Relaxed structures from a DFT study of NF3 adsorbed on amorphous Al2O3 with 7.2 OH per nm²

They can include metastable forms and reference structures, such as a clean host or a free molecule. Learned potentials proposed many of the starting structures, and made any amorphous part.

A slab (Al36F3H14NO61), relaxed in r2SCAN+rVV10 with the first 52 atoms held:
115
Lattice="10.3634 0 0 -0.0736 10.699 0 0 0 29" pbc="T T F"
H 0.559 4.656 5
H 9.607 0.713 5.199
H 5.632 10.403 5.731
O 0.467 5.129 5.829
O 9.748 10.666 5.761
H 9.216 6.821 6.071
O 5.081 10.394 6.52
H 5.85 3.325 6.611
H 1.074 0.032 6.696
O 8.667 6.339 6.703
O 9.895 2.857 6.856
O 7.309 9.059 6.923
O 7.394 1.112 7.008
O 5.21 2.731 7.013
O 2.407 3.369 7.13
Al 9.449 4.684 7.081
Al 1.776 5.05 7.104
O 2.843 6.349 7.106
Al 8.641 10.293 7.097
O 1.708 0.529 7.281
Al 1.059 2.227 7.485
Al 5.694 1.061 7.626
O 7.882 4.029 7.639
O 9.609 8.793 7.656
Al 8.473 2.212 7.85
Al 5.698 9.097 7.78
Al 8.071 7.673 7.858
O 3.776 9.044 8.201
Al 3.864 3.176 8.336
O 0.419 4.942 8.326
O 9.387 0.712 8.424
Al 3.141 7.388 8.432
O 4.031 1.361 8.509
O 6.329 7.542 8.528
Al 2.936 10.63 8.5
O 5.972 10.427 8.972
Al 6.879 4.149 9.114
O 0.801 2.328 9.245
O 5.134 4.168 9.174
Al 10.305 8.272 9.16
O 1.593 7.613 9.329
O 9.011 7.104 9.36
O 7.605 2.534 9.503
O 2.728 4.054 9.619
Al 0.226 0.58 9.739
O 4.096 6.629 9.674
Al 0.954 4.024 9.782
O 1.936 10.629 9.955
O 7.274 5.504 10.122
Al 5.875 6.843 10.183
O 9.971 9.604 10.252
Al 4.009 4.947 10.604
Al 5.89 10.123 10.643
Al 8.889 5.936 10.708
O 10.05 4.545 10.953
Al 8.023 1.817 11.087
Al 1.99 7.266 11.081
O 9.749 1.327 11.212
O 6.372 8.448 11.196
O 4.39 10.534 11.502
O 6.891 0.559 11.576
O 2.477 5.648 11.566
O 5.234 5.973 11.618
O 0.266 7.421 11.66
Al 2.553 10.395 11.687
O 4.519 3.562 11.762
Al 10.093 9.124 11.897
O 2.738 8.531 12.06
O 7.658 3.124 12.188
O 2.309 1.426 12.326
O 8.603 5.925 12.524
O 0.881 10.222 12.532
Al 0.401 1.202 12.714
Al 3.498 2.587 12.83
Al 6.023 3.329 12.77
Al 9.645 4.353 12.811
Al 7.062 8.495 12.877
Al 5.344 0.23 13.046
O 8.812 8.623 12.958
Al 2.264 5.349 13.308
Al 5.134 6.133 13.321
O 0.292 2.91 13.351
Al 9.965 7.029 13.446
O 5.078 1.911 13.495
O 0.544 5.498 13.525
H 1.235 3.251 13.658
O 2.623 3.733 13.797
O 6.486 7.143 13.827
O 6.618 9.985 13.786
O 9.404 0.912 13.928
O 6.045 4.704 13.898
O 3.495 6.558 13.876
Al 2.854 8.326 13.929
O 3.885 9.984 13.909
Al 7.638 5.634 14.161
O 0.995 8.034 14.164
O 8.654 4.137 14.369
Al 8.046 10.643 14.648
Al 9.173 2.506 14.869
O 8.895 6.767 14.935
H 3.895 10.05 14.881
H 0.853 8.322 15.074
H 8.622 7.619 15.338
O 7.612 1.551 15.359
O 3.016 8.594 15.691
O 8.48 9.412 15.797
H 6.976 1.772 16.037
O 10.107 2.461 16.308
H 3.068 7.841 16.278
N 6.805 5.517 16.426
H 0.36 3.161 16.516
F 5.492 5.892 16.562
H 8.995 9.67 16.563
F 6.809 4.246 16.944
F 7.425 6.239 17.401

A slab (Al36F3H14NO61), relaxed in r2SCAN+rVV10 with the first 52 atoms held:
115
Lattice="10.3634 0 0 -0.0736 10.699 0 0 0 29" pbc="T T F"
H 0.559 4.656 5
H 9.607 0.713 5.199
H 5.632 10.403 5.731
O 0.467 5.129 5.829
O 9.748 10.666 5.761
H 9.216 6.821 6.071
O 5.081 10.394 6.52
H 5.85 3.325 6.611
H 1.074 0.032 6.696
O 8.667 6.339 6.703
O 9.895 2.857 6.856
O 7.309 9.059 6.923
O 7.394 1.112 7.008
O 5.21 2.731 7.013
O 2.407 3.369 7.13
Al 9.449 4.684 7.081
Al 1.776 5.05 7.104
O 2.843 6.349 7.106
Al 8.641 10.293 7.097
O 1.708 0.529 7.281
Al 1.059 2.227 7.485
Al 5.694 1.061 7.626
O 7.882 4.029 7.639
O 9.609 8.793 7.656
Al 8.473 2.212 7.85
Al 5.698 9.097 7.78
Al 8.071 7.673 7.858
O 3.776 9.044 8.201
Al 3.864 3.176 8.336
O 0.419 4.942 8.326
O 9.387 0.712 8.424
Al 3.141 7.388 8.432
O 4.031 1.361 8.509
O 6.329 7.542 8.528
Al 2.936 10.63 8.5
O 5.972 10.427 8.972
Al 6.879 4.149 9.114
O 0.801 2.328 9.245
O 5.134 4.168 9.174
Al 10.305 8.272 9.16
O 1.593 7.613 9.329
O 9.011 7.104 9.36
O 7.605 2.534 9.503
O 2.728 4.054 9.619
Al 0.226 0.58 9.739
O 4.096 6.629 9.674
Al 0.954 4.024 9.782
O 1.936 10.629 9.955
O 7.274 5.504 10.122
Al 5.875 6.843 10.183
O 9.971 9.604 10.252
Al 4.009 4.947 10.604
Al 5.89 10.123 10.643
Al 8.889 5.936 10.708
O 10.05 4.545 10.953
Al 8.023 1.817 11.086
Al 1.99 7.266 11.08
O 9.749 1.327 11.212
O 6.372 8.448 11.195
O 4.389 10.534 11.5
O 6.889 0.56 11.576
O 2.477 5.648 11.566
O 5.234 5.973 11.618
O 0.265 7.42 11.659
Al 2.553 10.395 11.687
O 4.52 3.562 11.761
Al 10.094 9.124 11.897
O 2.738 8.531 12.059
O 7.659 3.126 12.187
O 2.309 1.427 12.325
O 8.602 5.925 12.524
O 0.881 10.223 12.532
Al 0.4 1.202 12.714
Al 3.498 2.588 12.829
Al 6.023 3.331 12.769
Al 9.643 4.352 12.811
Al 7.062 8.496 12.876
Al 5.345 0.232 13.044
O 8.812 8.623 12.958
Al 2.264 5.349 13.308
Al 5.133 6.134 13.322
O 0.291 2.911 13.35
Al 9.964 7.029 13.445
O 5.078 1.912 13.494
O 0.543 5.498 13.525
H 1.235 3.252 13.656
O 2.623 3.734 13.796
O 6.486 7.144 13.827
O 6.618 9.986 13.785
O 9.404 0.913 13.927
O 6.045 4.705 13.897
O 3.494 6.56 13.875
Al 2.853 8.328 13.927
O 3.885 9.986 13.906
Al 7.638 5.634 14.161
O 0.993 8.035 14.161
O 8.654 4.137 14.369
Al 8.045 10.644 14.648
Al 9.174 2.506 14.87
O 8.894 6.767 14.935
H 3.892 10.054 14.878
H 0.845 8.339 15.065
H 8.623 7.619 15.337
O 7.613 1.551 15.359
O 3.015 8.603 15.687
O 8.48 9.412 15.796
H 6.969 1.777 16.029
O 10.109 2.46 16.308
H 3.044 7.854 16.281
N 6.807 5.511 16.425
H 0.369 3.154 16.514
F 5.501 5.905 16.57
H 8.988 9.672 16.566
F 6.793 4.235 16.93
F 7.441 6.213 17.406

A slab (Al36F3H14NO61), relaxed in r2SCAN+rVV10 with the first 52 atoms held:
115
Lattice="10.3634 0 0 -0.0736 10.699 0 0 0 29" pbc="T T F"
H 0.559 4.656 5
H 9.607 0.713 5.199
H 5.632 10.403 5.731
O 0.467 5.129 5.829
O 9.748 10.666 5.761
H 9.216 6.821 6.071
O 5.081 10.394 6.52
H 5.85 3.325 6.611
H 1.074 0.032 6.696
O 8.667 6.339 6.703
O 9.895 2.857 6.856
O 7.309 9.059 6.923
O 7.394 1.112 7.008
O 5.21 2.731 7.013
O 2.407 3.369 7.13
Al 9.449 4.684 7.081
Al 1.776 5.05 7.104
O 2.843 6.349 7.106
Al 8.641 10.293 7.097
O 1.708 0.529 7.281
Al 1.059 2.227 7.485
Al 5.694 1.061 7.626
O 7.882 4.029 7.639
O 9.609 8.793 7.656
Al 8.473 2.212 7.85
Al 5.698 9.097 7.78
Al 8.071 7.673 7.858
O 3.776 9.044 8.201
Al 3.864 3.176 8.336
O 0.419 4.942 8.326
O 9.387 0.712 8.424
Al 3.141 7.388 8.432
O 4.031 1.361 8.509
O 6.329 7.542 8.528
Al 2.936 10.63 8.5
O 5.972 10.427 8.972
Al 6.879 4.149 9.114
O 0.801 2.328 9.245
O 5.134 4.168 9.174
Al 10.305 8.272 9.16
O 1.593 7.613 9.329
O 9.011 7.104 9.36
O 7.605 2.534 9.503
O 2.728 4.054 9.619
Al 0.226 0.58 9.739
O 4.096 6.629 9.674
Al 0.954 4.024 9.782
O 1.936 10.629 9.955
O 7.274 5.504 10.122
Al 5.875 6.843 10.183
O 9.971 9.604 10.252
Al 4.009 4.947 10.604
Al 5.885 10.12 10.639
Al 8.893 5.935 10.701
O 10.054 4.548 10.952
Al 8.014 1.818 11.089
Al 1.987 7.267 11.083
O 9.742 1.326 11.214
O 6.373 8.45 11.193
O 4.386 10.539 11.49
O 6.882 0.555 11.577
O 2.478 5.65 11.57
O 5.234 5.972 11.622
O 0.264 7.418 11.659
Al 2.553 10.396 11.686
O 4.513 3.567 11.77
Al 10.097 9.121 11.897
O 2.73 8.535 12.06
O 7.63 3.123 12.181
O 2.311 1.424 12.33
O 8.611 5.926 12.512
O 0.878 10.225 12.532
Al 0.4 1.205 12.715
Al 3.493 2.588 12.836
Al 6.01 3.336 12.782
Al 9.675 4.362 12.809
Al 7.065 8.507 12.875
Al 5.358 0.236 13.028
O 8.817 8.616 12.962
O 0.306 2.919 13.329
Al 2.268 5.357 13.314
Al 5.127 6.144 13.327
O 5.073 1.909 13.501
O 0.548 5.514 13.535
Al 9.956 7.038 13.461
H 1.245 3.252 13.654
O 2.627 3.742 13.8
O 6.489 7.146 13.807
O 6.63 9.995 13.784
O 9.412 0.922 13.939
O 6.044 4.716 13.919
O 3.49 6.574 13.883
Al 2.846 8.341 13.933
O 3.919 9.961 13.89
Al 7.641 5.627 14.094
O 0.979 8.046 14.172
O 8.655 4.136 14.343
Al 8.047 10.656 14.658
Al 9.168 2.514 14.869
O 8.853 6.737 14.943
H 3.96 10.031 14.86
H 0.808 8.423 15.044
O 7.611 1.561 15.362
H 8.571 7.582 15.351
O 2.997 8.651 15.69
O 8.498 9.415 15.787
F 2.898 1.567 16.015
H 6.897 1.808 15.951
O 10.159 2.479 16.269
H 2.966 7.92 16.306
N 4.039 0.964 16.47
H 0.275 3.256 16.549
H 8.937 9.668 16.6
F 4.861 2.074 16.736
F 3.685 0.58 17.733

A slab (Al36F3H14NO61), relaxed in r2SCAN+rVV10 with the first 52 atoms held:
115
Lattice="10.3634 0 0 -0.0736 10.699 0 0 0 29" pbc="T T F"
H 0.559 4.656 5
H 9.607 0.713 5.199
H 5.632 10.403 5.731
O 0.467 5.129 5.829
O 9.748 10.666 5.761
H 9.216 6.821 6.071
O 5.081 10.394 6.52
H 5.85 3.325 6.611
H 1.074 0.032 6.696
O 8.667 6.339 6.703
O 9.895 2.857 6.856
O 7.309 9.059 6.923
O 7.394 1.112 7.008
O 5.21 2.731 7.013
O 2.407 3.369 7.13
Al 9.449 4.684 7.081
Al 1.776 5.05 7.104
O 2.843 6.349 7.106
Al 8.641 10.293 7.097
O 1.708 0.529 7.281
Al 1.059 2.227 7.485
Al 5.694 1.061 7.626
O 7.882 4.029 7.639
O 9.609 8.793 7.656
Al 8.473 2.212 7.85
Al 5.698 9.097 7.78
Al 8.071 7.673 7.858
O 3.776 9.044 8.201
Al 3.864 3.176 8.336
O 0.419 4.942 8.326
O 9.387 0.712 8.424
Al 3.141 7.388 8.432
O 4.031 1.361 8.509
O 6.329 7.542 8.528
Al 2.936 10.63 8.5
O 5.972 10.427 8.972
Al 6.879 4.149 9.114
O 0.801 2.328 9.245
O 5.134 4.168 9.174
Al 10.305 8.272 9.16
O 1.593 7.613 9.329
O 9.011 7.104 9.36
O 7.605 2.534 9.503
O 2.728 4.054 9.619
Al 0.226 0.58 9.739
O 4.096 6.629 9.674
Al 0.954 4.024 9.782
O 1.936 10.629 9.955
O 7.274 5.504 10.122
Al 5.875 6.843 10.183
O 9.971 9.604 10.252
Al 4.009 4.947 10.604
Al 5.887 10.121 10.641
Al 8.892 5.935 10.7
O 10.053 4.547 10.951
Al 8.015 1.818 11.088
Al 1.987 7.267 11.083
O 9.743 1.327 11.212
O 6.372 8.449 11.192
O 4.388 10.533 11.497
O 6.888 0.554 11.575
O 2.476 5.649 11.569
O 5.234 5.971 11.622
O 0.264 7.419 11.661
Al 2.552 10.395 11.689
O 4.515 3.567 11.765
Al 10.094 9.121 11.897
O 2.731 8.533 12.063
O 7.635 3.126 12.179
O 2.308 1.426 12.323
O 8.609 5.925 12.511
O 0.877 10.224 12.534
Al 0.397 1.204 12.714
Al 3.493 2.588 12.825
Al 6.013 3.335 12.779
Al 9.668 4.358 12.807
Al 7.062 8.505 12.873
Al 5.344 0.232 13.04
O 8.813 8.616 12.961
O 0.302 2.916 13.329
Al 2.265 5.355 13.312
Al 5.125 6.141 13.327
O 5.074 1.911 13.492
O 0.545 5.51 13.533
Al 9.955 7.036 13.46
H 1.238 3.248 13.653
O 2.63 3.74 13.798
O 6.487 7.144 13.807
O 6.619 9.991 13.784
O 9.403 0.922 13.933
O 6.043 4.714 13.919
O 3.489 6.569 13.882
Al 2.843 8.336 13.935
O 3.886 9.987 13.902
Al 7.639 5.627 14.095
O 0.977 8.043 14.172
O 8.653 4.134 14.344
Al 8.042 10.653 14.656
Al 9.163 2.51 14.871
O 8.852 6.737 14.943
H 3.887 10.068 14.873
H 0.815 8.397 15.055
H 8.569 7.583 15.348
O 7.606 1.558 15.364
O 2.999 8.631 15.689
O 8.494 9.411 15.783
F 3.213 1.616 15.903
H 6.928 1.787 16
N 4.028 2.685 16.195
O 10.154 2.476 16.27
H 2.998 7.898 16.303
H 0.257 3.257 16.562
H 8.937 9.663 16.594
F 5.026 2.056 16.974
F 3.305 3.333 17.164
